Relaxed structures from a DFT study of Ta at the (11-21)[1-100] symmetric tilt grain boundary in hcp Ru

They can include metastable forms and reference structures, such as a clean host or a free molecule. Learned potentials proposed many of the starting structures, and made any amorphous part.

A periodic cell (Ru159Ta), relaxed in r2SCAN with the first 28 atoms held:
160
Lattice="9.3673 0 0 -4.6836 8.9433 0 0 0 25.8807" pbc="T T T"
Ru 2.342 2.517 0
Ru 7.025 2.517 0
Ru 0 6.989 0
Ru 4.684 6.989 0
Ru 1.033 0.376 0.723
Ru 5.717 0.376 0.723
Ru -1.309 4.848 0.723
Ru 3.375 4.848 0.723
Ru 0.158 2.822 1.337
Ru 4.842 2.822 1.337
Ru -2.184 7.294 1.337
Ru 2.5 7.294 1.337
Ru 3.35 0.806 1.944
Ru 8.034 0.806 1.944
Ru 1.008 5.278 1.944
Ru 5.692 5.278 1.944
Ru 1.333 0.806 23.937
Ru 6.017 0.806 23.937
Ru -1.008 5.278 23.937
Ru 3.675 5.278 23.937
Ru -0.158 2.822 24.543
Ru 4.526 2.822 24.543
Ru -2.5 7.294 24.543
Ru 2.184 7.294 24.543
Ru 3.65 0.376 25.157
Ru 8.334 0.376 25.157
Ru 1.309 4.848 25.157
Ru 5.992 4.848 25.157
Ru 2.497 3.229 2.605
Ru 7.182 3.228 2.605
Ru 0.156 7.7 2.604
Ru 4.84 7.701 2.609
Ru 0.973 1.202 3.242
Ru 5.655 1.203 3.245
Ru -1.37 5.673 3.246
Ru 3.314 5.673 3.248
Ru 0.189 3.655 3.881
Ru 4.872 3.657 3.884
Ru -2.153 8.129 3.883
Ru 2.529 8.129 3.881
Ru 3.309 1.628 4.538
Ru 7.992 1.626 4.537
Ru 0.967 6.1 4.532
Ru 5.652 6.095 4.532
Ru 2.527 4.072 5.185
Ru 7.211 4.068 5.188
Ru 0.185 8.539 5.182
Ru 4.871 8.537 5.176
Ru 0.972 2.041 5.828
Ru 5.656 2.039 5.827
Ru -1.372 6.507 5.833
Ru 3.313 6.514 5.83
Ru 2.529 0.007 6.469
Ru 7.206 0.009 6.47
Ru 0.176 4.486 6.46
Ru 4.867 4.476 6.462
Ru 3.312 2.448 7.1
Ru 7.998 2.442 7.111
Ru 0.972 6.912 7.103
Ru 5.654 6.914 7.101
Ru 0.177 0.406 7.732
Ru 4.872 0.403 7.742
Ru -2.154 4.888 7.74
Ru 2.537 4.898 7.751
Ru 0.976 2.874 8.382
Ru 5.65 2.856 8.396
Ru -1.374 7.32 8.4
Ru 3.311 7.329 8.404
Ru 2.554 0.823 9.043
Ru 7.206 0.819 9.034
Ru 0.194 5.284 9.059
Ru 4.866 5.289 9.05
Ru -1.382 3.294 9.688
Ru 3.312 3.278 9.696
Ru -3.699 7.724 9.681
Ru 0.977 7.748 9.695
Ru 4.834 1.254 10.334
Ru -2.183 5.726 10.341
Ru 2.512 5.72 10.323
Ta 0.177 1.246 10.358
Ru 1.02 3.703 11.018
Ru 5.684 3.681 10.991
Ru 3.326 8.12 11.009
Ru -1.34 8.152 10.983
Ru 2.541 1.654 11.605
Ru 7.128 1.681 11.631
Ru 0.14 6.147 11.605
Ru 4.854 6.148 11.6
Ru -1.299 4.105 12.218
Ru 3.392 4.117 12.236
Ru 1.037 8.571 12.233
Ru -3.614 8.564 12.275
Ru 4.712 1.96 12.94
Ru -2.319 6.404 12.936
Ru -0.077 1.965 13.012
Ru 2.307 6.423 12.967
Ru 1.304 4.076 13.666
Ru 5.998 4.094 13.672
Ru 3.644 8.546 13.67
Ru -1.048 8.564 13.66
Ru 2.149 1.618 14.272
Ru 6.88 1.64 14.28
Ru -0.152 6.11 14.285
Ru 4.51 6.098 14.281
Ru 3.669 3.637 14.883
Ru -1.012 3.663 14.91
Ru -3.355 8.115 14.905
Ru 1.333 8.128 14.898
Ru 2.185 5.697 15.548
Ru -0.16 1.226 15.568
Ru 4.508 1.228 15.562
Ru -2.505 5.7 15.562
Ru 1.367 3.258 16.196
Ru 6.046 3.254 16.19
Ru -0.977 7.727 16.192
Ru 3.704 7.727 16.196
Ru 2.155 0.806 16.832
Ru 6.828 0.805 16.839
Ru -0.192 5.28 16.84
Ru 4.49 5.276 16.831
Ru -0.972 2.837 17.487
Ru 3.711 2.839 17.488
Ru -3.314 7.309 17.488
Ru 1.372 7.308 17.484
Ru -0.191 0.396 18.138
Ru 4.494 0.396 18.132
Ru -2.531 4.868 18.134
Ru 2.154 4.867 18.136
Ru 1.368 2.428 18.778
Ru 6.052 2.431 18.78
Ru -0.975 6.902 18.78
Ru 3.71 6.899 18.779
Ru -0.185 4.463 19.416
Ru 4.499 4.462 19.415
Ru -2.528 8.934 19.417
Ru 2.157 8.934 19.414
Ru -0.974 2.027 20.053
Ru 3.71 2.027 20.051
Ru -3.315 6.498 20.052
Ru 1.368 6.499 20.051
Ru 2.154 4.058 20.696
Ru 6.838 4.059 20.696
Ru -0.188 8.531 20.696
Ru 4.496 8.529 20.696
Ru 1.372 1.618 21.346
Ru 6.056 1.617 21.345
Ru -0.969 6.089 21.345
Ru 3.714 6.089 21.345
Ru -0.19 3.649 21.997
Ru 4.494 3.648 21.996
Ru -2.532 8.121 21.996
Ru 2.151 8.12 21.996
Ru 3.71 1.197 22.635
Ru 8.394 1.197 22.635
Ru 1.368 5.669 22.635
Ru 6.052 5.669 22.635
Ru 2.185 3.224 23.275
Ru 6.868 3.224 23.276
Ru -0.157 7.696 23.275
Ru 4.527 7.696 23.276

A slab (Ru159Ta, net moment 2.8 μB), relaxed in r2SCAN with the first 28 atoms held:
160
Lattice="9.3673 0 0 -4.6836 8.9433 0 0 0 37.85" pbc="T T F"
Ru 1.324 0.808 16.659
Ru 6.008 0.808 16.659
Ru -1.018 5.279 16.659
Ru 3.666 5.279 16.659
Ru -0.171 2.824 17.26
Ru 4.512 2.824 17.26
Ru -2.513 7.295 17.26
Ru 2.17 7.295 17.26
Ru 3.639 0.375 17.881
Ru 8.323 0.375 17.881
Ru 1.298 4.847 17.881
Ru 5.981 4.847 17.881
Ru 2.342 2.521 18.608
Ru 7.025 2.521 18.608
Ru 0 6.993 18.608
Ru 4.683 6.993 18.608
Ru 1.017 0.392 19.326
Ru 5.701 0.392 19.326
Ru -1.324 4.863 19.326
Ru 3.359 4.863 19.326
Ru 0.151 2.844 19.934
Ru 4.834 2.844 19.934
Ru -2.191 7.316 19.934
Ru 2.492 7.316 19.934
Ru 3.34 0.829 20.549
Ru 8.024 0.829 20.549
Ru 0.998 5.301 20.549
Ru 5.682 5.301 20.549
Ru 1.373 4.047 6.498
Ru 6.057 4.047 6.498
Ru -0.969 8.519 6.498
Ru 3.715 8.519 6.498
Ru 2.156 1.637 7.053
Ru 6.84 1.637 7.053
Ru -0.186 6.109 7.053
Ru 4.498 6.109 7.053
Ru -0.954 3.683 7.613
Ru 3.73 3.683 7.613
Ru -3.296 8.154 7.612
Ru 1.388 8.154 7.613
Ru -0.179 1.22 8.224
Ru 4.504 1.22 8.223
Ru -2.521 5.691 8.223
Ru 2.163 5.691 8.224
Ru 1.352 3.259 8.922
Ru 6.036 3.259 8.922
Ru -0.989 7.731 8.922
Ru 3.694 7.731 8.922
Ru 2.14 0.817 9.546
Ru 6.824 0.817 9.546
Ru -0.202 5.289 9.546
Ru 4.482 5.289 9.546
Ru -0.976 2.84 10.2
Ru 3.708 2.84 10.2
Ru -3.318 7.312 10.2
Ru 1.366 7.312 10.2
Ru -0.197 0.407 10.841
Ru 4.486 0.406 10.841
Ru -2.539 4.878 10.841
Ru 2.144 4.878 10.841
Ru 1.364 2.434 11.5
Ru 6.047 2.434 11.5
Ru -0.978 6.906 11.5
Ru 3.705 6.905 11.5
Ru -0.194 4.467 12.13
Ru 4.49 4.467 12.13
Ru -2.536 8.939 12.13
Ru 2.148 8.939 12.13
Ru -0.981 2.031 12.766
Ru 3.703 2.031 12.766
Ru -3.322 6.503 12.766
Ru 1.361 6.503 12.766
Ru 2.146 4.063 13.412
Ru 6.83 4.063 13.412
Ru -0.196 8.534 13.412
Ru 4.488 8.534 13.412
Ru 1.364 1.62 14.065
Ru 6.048 1.619 14.065
Ru -0.978 6.091 14.065
Ru 3.706 6.091 14.066
Ru -0.2 3.651 14.716
Ru 4.484 3.651 14.716
Ru -2.541 8.122 14.716
Ru 2.143 8.122 14.716
Ru 3.701 1.198 15.355
Ru 8.385 1.198 15.355
Ru 1.359 5.67 15.355
Ru 6.043 5.67 15.354
Ru 2.178 3.226 15.995
Ru 6.861 3.226 15.995
Ru -0.164 7.698 15.995
Ru 4.519 7.698 15.995
Ru 2.49 3.247 21.213
Ru 7.174 3.247 21.212
Ru 0.148 7.72 21.212
Ru 4.831 7.72 21.212
Ru -1.38 5.694 21.85
Ru 0.962 1.222 21.852
Ru 5.646 1.222 21.851
Ru 3.303 5.692 21.85
Ru 0.177 3.671 22.488
Ru 4.861 3.672 22.488
Ru -2.163 8.145 22.491
Ru 2.519 8.143 22.486
Ru 3.3 1.641 23.139
Ru 7.982 1.64 23.141
Ru 0.957 6.111 23.143
Ru 5.64 6.111 23.143
Ru 2.517 4.079 23.79
Ru 7.2 4.081 23.788
Ru 0.175 8.553 23.789
Ru 4.858 8.552 23.787
Ru 0.957 2.053 24.438
Ru 5.64 2.053 24.437
Ru -1.383 6.52 24.433
Ru 3.299 6.526 24.43
Ru 2.518 0.018 25.069
Ru 7.197 0.02 25.072
Ru 0.173 4.491 25.081
Ru 4.855 4.493 25.075
Ru 3.302 2.456 25.721
Ru 7.985 2.457 25.713
Ru 0.957 6.925 25.722
Ru 5.642 6.929 25.713
Ru 2.513 4.9 26.35
Ru 0.174 0.424 26.356
Ru 4.864 0.426 26.358
Ru -2.163 4.891 26.352
Ru 0.957 2.865 27.022
Ru 5.64 2.875 27.006
Ru -1.387 7.337 27.005
Ru 3.293 7.335 27.008
Ru 2.504 0.83 27.638
Ru 7.206 0.823 27.652
Ru 0.178 5.301 27.655
Ru 4.86 5.32 27.651
Ru -1.381 3.277 28.302
Ru 3.291 3.273 28.312
Ru -3.728 7.749 28.3
Ru 0.949 7.75 28.313
Ru 0.169 1.236 28.915
Ru 4.879 1.258 28.927
Ru -2.188 5.702 28.92
Ru 2.499 5.701 28.936
Ru 5.661 3.68 29.611
Ru -1.377 8.139 29.609
Ru 3.299 8.147 29.606
Ru 0.96 3.676 29.654
Ru 7.233 1.663 30.228
Ru 4.887 6.149 30.218
Ru 0.201 6.146 30.255
Ta 2.604 1.641 30.355
Ru -1.384 4.121 30.793
Ru 3.372 4.116 30.825
Ru -3.768 8.545 30.827
Ru 0.941 8.587 30.804
Ru 0.119 1.947 31.394
Ru 4.919 2.094 31.414
Ru -2.156 6.539 31.354
Ru 2.518 6.528 31.352

A slab (Ru159Ta, net moment 2.1 μB), relaxed in r2SCAN with the first 28 atoms held:
160
Lattice="9.3673 0 0 -4.6836 8.9433 0 0 0 37.85" pbc="T T F"
Ru 1.324 0.808 16.659
Ru 6.008 0.808 16.659
Ru -1.018 5.279 16.659
Ru 3.666 5.279 16.659
Ru -0.171 2.824 17.26
Ru 4.512 2.824 17.26
Ru -2.513 7.295 17.26
Ru 2.17 7.295 17.26
Ru 3.639 0.375 17.881
Ru 8.323 0.375 17.881
Ru 1.298 4.847 17.881
Ru 5.981 4.847 17.881
Ru 2.342 2.521 18.608
Ru 7.025 2.521 18.608
Ru 0 6.993 18.608
Ru 4.683 6.993 18.608
Ru 1.017 0.392 19.326
Ru 5.701 0.392 19.326
Ru -1.324 4.863 19.326
Ru 3.359 4.863 19.326
Ru 0.151 2.844 19.934
Ru 4.834 2.844 19.934
Ru -2.191 7.316 19.934
Ru 2.492 7.316 19.934
Ru 3.34 0.829 20.549
Ru 8.024 0.829 20.549
Ru 0.998 5.301 20.549
Ru 5.682 5.301 20.549
Ru 1.373 4.047 6.498
Ru 6.057 4.047 6.498
Ru -0.969 8.519 6.498
Ru 3.716 8.519 6.498
Ru 2.156 1.637 7.053
Ru 6.84 1.637 7.053
Ru -0.186 6.109 7.054
Ru 4.498 6.109 7.054
Ru -0.954 3.683 7.613
Ru 3.73 3.683 7.613
Ru -3.296 8.154 7.612
Ru 1.388 8.154 7.612
Ru -0.179 1.22 8.223
Ru 4.504 1.22 8.223
Ru -2.521 5.691 8.223
Ru 2.163 5.691 8.223
Ru 1.352 3.259 8.922
Ru 6.036 3.259 8.922
Ru -0.989 7.731 8.922
Ru 3.694 7.731 8.922
Ru 2.14 0.817 9.546
Ru 6.824 0.817 9.546
Ru -0.201 5.289 9.546
Ru 4.482 5.289 9.546
Ru -0.976 2.84 10.2
Ru 3.708 2.84 10.2
Ru -3.318 7.312 10.2
Ru 1.366 7.312 10.2
Ru -0.197 0.407 10.841
Ru 4.486 0.406 10.841
Ru -2.539 4.878 10.841
Ru 2.144 4.878 10.84
Ru 1.364 2.434 11.5
Ru 6.047 2.434 11.5
Ru -0.978 6.905 11.5
Ru 3.705 6.905 11.5
Ru -0.194 4.467 12.13
Ru 4.49 4.467 12.13
Ru -2.536 8.939 12.13
Ru 2.148 8.939 12.13
Ru -0.981 2.031 12.767
Ru 3.703 2.031 12.767
Ru -3.322 6.503 12.766
Ru 1.361 6.503 12.766
Ru 2.146 4.063 13.412
Ru 6.829 4.063 13.412
Ru -0.196 8.534 13.412
Ru 4.488 8.534 13.412
Ru 1.364 1.619 14.065
Ru 6.048 1.62 14.065
Ru -0.978 6.091 14.065
Ru 3.706 6.091 14.065
Ru -0.199 3.651 14.716
Ru 4.484 3.651 14.716
Ru -2.541 8.122 14.716
Ru 2.142 8.122 14.716
Ru 3.701 1.198 15.354
Ru 8.385 1.198 15.354
Ru 1.359 5.67 15.355
Ru 6.043 5.67 15.354
Ru 2.177 3.227 15.995
Ru 6.861 3.227 15.995
Ru -0.164 7.698 15.995
Ru 4.52 7.698 15.995
Ru 2.49 3.248 21.214
Ru 7.173 3.248 21.213
Ru 0.148 7.72 21.212
Ru 4.832 7.72 21.213
Ru 5.646 1.221 21.849
Ru 0.96 1.223 21.854
Ru -1.38 5.693 21.851
Ru 3.304 5.692 21.851
Ru 0.176 3.672 22.485
Ru 4.861 3.672 22.485
Ru -2.165 8.143 22.489
Ru 2.519 8.143 22.487
Ru 3.299 1.641 23.14
Ru 7.982 1.64 23.141
Ru 0.957 6.111 23.142
Ru 5.641 6.112 23.142
Ru 2.518 4.082 23.79
Ru 7.201 4.081 23.791
Ru 0.175 8.554 23.786
Ru 4.859 8.551 23.787
Ru 0.956 2.051 24.432
Ru 5.642 2.053 24.431
Ru -1.383 6.526 24.436
Ru 3.299 6.524 24.439
Ru 2.514 0.023 25.075
Ru 7.199 0.017 25.078
Ru 0.172 4.491 25.079
Ru 4.856 4.493 25.076
Ru 3.303 2.457 25.718
Ru 7.98 2.456 25.722
Ru 0.963 6.934 25.71
Ru 5.642 6.924 25.718
Ru 0.174 0.424 26.354
Ru 4.86 0.422 26.353
Ru -2.161 4.897 26.354
Ru 2.517 4.888 26.361
Ru 0.965 2.865 27.001
Ru 5.637 2.859 27.012
Ru -1.391 7.346 27.013
Ru 3.297 7.346 27.003
Ru 7.204 0.822 27.649
Ru 0.173 5.314 27.641
Ru 4.856 5.3 27.645
Ru 2.516 0.834 27.653
Ru -1.393 3.273 28.312
Ru 3.284 3.265 28.305
Ru -3.724 7.737 28.299
Ru 0.952 7.737 28.309
Ru 0.164 1.241 28.93
Ru 4.837 1.248 28.925
Ru -2.171 5.71 28.935
Ru 2.528 5.741 28.924
Ru 5.664 3.675 29.591
Ru 3.31 8.146 29.648
Ru -1.384 8.154 29.602
Ta 0.938 3.692 29.777
Ru 7.222 1.651 30.23
Ru 4.887 6.157 30.238
Ru 2.561 1.625 30.267
Ru 0.174 6.194 30.266
Ru 3.395 4.061 30.824
Ru -3.734 8.59 30.797
Ru 0.965 8.613 30.794
Ru -1.435 4.077 30.855
Ru 2.486 6.443 31.347
Ru 0.122 1.976 31.425
Ru 4.912 2.069 31.378
Ru -2.175 6.52 31.356

A slab (Ru159Ta, net moment 1.7 μB), relaxed in r2SCAN with the first 28 atoms held:
160
Lattice="9.3673 0 0 -4.6836 8.9433 0 0 0 37.85" pbc="T T F"
Ru 1.324 0.808 16.659
Ru 6.008 0.808 16.659
Ru -1.018 5.279 16.659
Ru 3.666 5.279 16.659
Ru -0.171 2.824 17.26
Ru 4.512 2.824 17.26
Ru -2.513 7.295 17.26
Ru 2.17 7.295 17.26
Ru 3.639 0.375 17.881
Ru 8.323 0.375 17.881
Ru 1.298 4.847 17.881
Ru 5.981 4.847 17.881
Ru 2.342 2.521 18.608
Ru 7.025 2.521 18.608
Ru 0 6.993 18.608
Ru 4.683 6.993 18.608
Ru 1.017 0.392 19.326
Ru 5.701 0.392 19.326
Ru -1.324 4.863 19.326
Ru 3.359 4.863 19.326
Ru 0.151 2.844 19.934
Ru 4.834 2.844 19.934
Ru -2.191 7.316 19.934
Ru 2.492 7.316 19.934
Ru 3.34 0.829 20.549
Ru 8.024 0.829 20.549
Ru 0.998 5.301 20.549
Ru 5.682 5.301 20.549
Ru 1.373 4.047 6.498
Ru 6.057 4.047 6.498
Ru -0.969 8.519 6.498
Ru 3.715 8.519 6.498
Ru 2.156 1.637 7.053
Ru 6.84 1.637 7.053
Ru -0.186 6.109 7.053
Ru 4.498 6.109 7.054
Ru -0.954 3.683 7.613
Ru 3.73 3.683 7.613
Ru -3.296 8.154 7.612
Ru 1.388 8.154 7.613
Ru -0.179 1.22 8.224
Ru 4.504 1.22 8.223
Ru -2.521 5.691 8.223
Ru 2.163 5.691 8.223
Ru 1.352 3.259 8.922
Ru 6.036 3.259 8.922
Ru -0.989 7.731 8.922
Ru 3.694 7.731 8.922
Ru 2.14 0.817 9.546
Ru 6.824 0.817 9.546
Ru -0.201 5.289 9.546
Ru 4.482 5.289 9.546
Ru -0.976 2.84 10.2
Ru 3.708 2.84 10.2
Ru -3.318 7.312 10.2
Ru 1.366 7.312 10.2
Ru -0.197 0.407 10.841
Ru 4.486 0.406 10.841
Ru -2.539 4.878 10.841
Ru 2.144 4.878 10.841
Ru 1.364 2.434 11.5
Ru 6.047 2.434 11.5
Ru -0.978 6.905 11.5
Ru 3.705 6.906 11.5
Ru -0.194 4.467 12.13
Ru 4.49 4.467 12.13
Ru -2.536 8.939 12.13
Ru 2.148 8.939 12.13
Ru -0.981 2.031 12.766
Ru 3.703 2.031 12.766
Ru -3.323 6.503 12.767
Ru 1.361 6.503 12.766
Ru 2.146 4.063 13.412
Ru 6.829 4.063 13.412
Ru -0.196 8.534 13.412
Ru 4.488 8.534 13.412
Ru 1.364 1.62 14.065
Ru 6.048 1.62 14.065
Ru -0.978 6.091 14.065
Ru 3.706 6.091 14.065
Ru -0.199 3.651 14.716
Ru 4.484 3.651 14.715
Ru -2.541 8.122 14.716
Ru 2.142 8.122 14.715
Ru 3.701 1.198 15.355
Ru 8.385 1.198 15.355
Ru 1.359 5.67 15.355
Ru 6.043 5.67 15.354
Ru 2.178 3.227 15.995
Ru 6.861 3.226 15.995
Ru -0.164 7.698 15.995
Ru 4.52 7.698 15.996
Ru 2.489 3.248 21.213
Ru 7.174 3.246 21.213
Ru 0.148 7.719 21.211
Ru 4.833 7.72 21.215
Ru 0.962 1.221 21.848
Ru 5.645 1.221 21.849
Ru -1.38 5.693 21.85
Ru 3.304 5.692 21.851
Ru 0.176 3.671 22.485
Ru 4.861 3.671 22.487
Ru -2.165 8.143 22.487
Ru 2.519 8.144 22.485
Ru 3.298 1.641 23.145
Ru 7.981 1.64 23.145
Ru 0.957 6.113 23.138
Ru 5.641 6.109 23.138
Ru 2.518 4.084 23.789
Ru 7.201 4.08 23.791
Ru 0.175 8.55 23.785
Ru 4.862 8.55 23.787
Ru 0.958 2.057 24.434
Ru 5.642 2.052 24.433
Ru -1.385 6.522 24.441
Ru 3.299 6.527 24.436
Ru 2.519 0.021 25.083
Ru 7.194 0.022 25.084
Ru 0.166 4.501 25.071
Ru 4.856 4.49 25.074
Ru 3.297 2.457 25.718
Ru 7.985 2.454 25.725
Ru 0.959 6.923 25.716
Ru 5.643 6.925 25.718
Ru 0.164 0.414 26.331
Ru 4.858 0.411 26.348
Ru -2.165 4.896 26.346
Ru 2.526 4.904 26.357
Ru 0.966 2.884 26.995
Ru 5.635 2.864 27.006
Ru -1.388 7.329 27.015
Ru 3.296 7.34 27.019
Ru 7.185 0.823 27.644
Ru 2.548 0.824 27.657
Ru 0.177 5.286 27.66
Ru 4.855 5.289 27.651
Ru -1.412 3.289 28.307
Ru 3.288 3.271 28.314
Ru -3.731 7.722 28.31
Ru 0.956 7.745 28.312
Ta 0.169 1.241 28.949
Ru 4.854 1.247 28.94
Ru -2.174 5.723 28.94
Ru 2.514 5.706 28.925
Ru 5.658 3.691 29.628
Ru -1.365 8.146 29.635
Ru 3.285 8.109 29.641
Ru 0.978 3.714 29.662
Ru 0.194 6.159 30.247
Ru 4.892 6.153 30.232
Ru 2.556 1.658 30.281
Ru 7.213 1.683 30.3
Ru -1.378 4.092 30.794
Ru 3.317 4.09 30.806
Ru -3.691 8.558 30.836
Ru 0.964 8.567 30.812
Ru 0.176 2.042 31.385
Ru 4.872 2.058 31.358
Ru -2.16 6.486 31.374
Ru 2.492 6.46 31.381

A slab (Ru160Ta, net moment 3.1 μB), relaxed in r2SCAN with the first 28 atoms held:
161
Lattice="9.3673 0 0 -4.6836 8.9433 0 0 0 37.85" pbc="T T F"
Ru 1.324 0.808 16.659
Ru 6.008 0.808 16.659
Ru -1.018 5.279 16.659
Ru 3.666 5.279 16.659
Ru -0.171 2.824 17.26
Ru 4.512 2.824 17.26
Ru -2.513 7.295 17.26
Ru 2.17 7.295 17.26
Ru 3.639 0.375 17.881
Ru 8.323 0.375 17.881
Ru 1.298 4.847 17.881
Ru 5.981 4.847 17.881
Ru 2.342 2.521 18.608
Ru 7.025 2.521 18.608
Ru 0 6.993 18.608
Ru 4.683 6.993 18.608
Ru 1.017 0.392 19.326
Ru 5.701 0.392 19.326
Ru -1.324 4.863 19.326
Ru 3.359 4.863 19.326
Ru 0.151 2.844 19.934
Ru 4.834 2.844 19.934
Ru -2.191 7.316 19.934
Ru 2.492 7.316 19.934
Ru 3.34 0.829 20.549
Ru 8.024 0.829 20.549
Ru 0.998 5.301 20.549
Ru 5.682 5.301 20.549
Ru 1.373 4.047 6.498
Ru 6.057 4.047 6.498
Ru -0.969 8.519 6.498
Ru 3.715 8.519 6.498
Ru 2.156 1.637 7.053
Ru 6.84 1.637 7.053
Ru -0.186 6.109 7.054
Ru 4.497 6.109 7.054
Ru -0.954 3.683 7.613
Ru 3.73 3.683 7.613
Ru -3.296 8.154 7.613
Ru 1.388 8.154 7.612
Ru -0.179 1.22 8.224
Ru 4.505 1.22 8.223
Ru -2.521 5.691 8.223
Ru 2.163 5.691 8.224
Ru 1.352 3.259 8.922
Ru 6.036 3.259 8.922
Ru -0.99 7.731 8.922
Ru 3.694 7.731 8.922
Ru 2.14 0.817 9.546
Ru 6.824 0.817 9.546
Ru -0.201 5.289 9.546
Ru 4.482 5.289 9.546
Ru -0.976 2.84 10.2
Ru 3.708 2.84 10.2
Ru -3.318 7.312 10.2
Ru 1.366 7.312 10.2
Ru -0.197 0.406 10.841
Ru 4.486 0.406 10.841
Ru -2.539 4.878 10.841
Ru 2.144 4.878 10.841
Ru 1.363 2.434 11.5
Ru 6.047 2.434 11.5
Ru -0.978 6.905 11.5
Ru 3.705 6.905 11.5
Ru -0.194 4.467 12.13
Ru 4.49 4.467 12.13
Ru -2.536 8.939 12.13
Ru 2.148 8.939 12.13
Ru -0.981 2.031 12.766
Ru 3.703 2.031 12.766
Ru -3.322 6.503 12.766
Ru 1.361 6.503 12.767
Ru 2.146 4.063 13.412
Ru 6.83 4.063 13.412
Ru -0.196 8.534 13.412
Ru 4.488 8.534 13.412
Ru 1.364 1.619 14.065
Ru 6.048 1.619 14.066
Ru -0.978 6.091 14.066
Ru 3.706 6.091 14.066
Ru -0.199 3.651 14.716
Ru 4.484 3.651 14.716
Ru -2.541 8.122 14.716
Ru 2.143 8.122 14.716
Ru 3.701 1.198 15.355
Ru 8.385 1.198 15.354
Ru 1.359 5.67 15.354
Ru 6.043 5.67 15.354
Ru 2.178 3.226 15.995
Ru 6.861 3.227 15.995
Ru -0.165 7.698 15.995
Ru 4.519 7.698 15.996
Ru 2.49 3.249 21.212
Ru 7.174 3.247 21.212
Ru 0.147 7.718 21.21
Ru 4.832 7.72 21.212
Ru 0.963 1.221 21.85
Ru 5.644 1.222 21.852
Ru -1.381 5.694 21.85
Ru 3.303 5.693 21.851
Ru 0.177 3.671 22.487
Ru 4.861 3.672 22.489
Ru -2.163 8.145 22.487
Ru 2.519 8.145 22.487
Ru 3.298 1.643 23.143
Ru 7.983 1.641 23.144
Ru 0.956 6.113 23.142
Ru 5.642 6.11 23.139
Ru 2.518 4.08 23.791
Ru 7.201 4.08 23.79
Ru 0.175 8.557 23.795
Ru 4.858 8.552 23.788
Ru 0.956 2.053 24.434
Ru 5.644 2.054 24.434
Ru -1.384 6.52 24.434
Ru 3.298 6.524 24.431
Ru 2.51 0.021 25.07
Ru 7.2 0.021 25.076
Ru 0.172 4.489 25.077
Ru 4.856 4.493 25.075
Ru 3.3 2.455 25.718
Ru 7.982 2.456 25.724
Ru 0.958 6.926 25.716
Ru 5.642 6.93 25.71
Ru 4.861 0.423 26.346
Ru 0.178 0.421 26.35
Ru -2.167 4.894 26.356
Ru 2.519 4.894 26.352
Ru 0.955 2.868 27.012
Ru 5.641 2.874 27.016
Ru -1.386 7.337 26.986
Ru 3.297 7.337 27.015
Ru 2.516 0.835 27.65
Ru 7.201 0.828 27.664
Ru 0.173 5.301 27.658
Ru 4.855 5.315 27.65
Ru -1.385 3.277 28.315
Ru 3.3 3.282 28.305
Ru -3.729 7.738 28.294
Ru 0.951 7.75 28.297
Ru 0.164 1.226 28.932
Ru 4.85 1.248 28.929
Ru -2.177 5.728 28.91
Ru 2.5 5.726 28.913
Ru 0.971 3.669 29.621
Ru 5.663 3.685 29.629
Ru 3.317 8.134 29.612
Ru -1.369 8.156 29.61
Ru 2.501 1.647 30.237
Ru 0.195 6.107 30.247
Ru 7.282 1.664 30.253
Ru 4.881 6.137 30.259
Ru -1.383 4.129 30.809
Ru 3.29 4.132 30.8
Ru -3.713 8.55 30.817
Ru 0.906 8.57 30.835
Ru 0.171 2.023 31.386
Ta 4.803 2.034 31.435
Ru -2.156 6.516 31.375
Ru 2.505 6.535 31.351
Ru -1.352 8.931 32.042
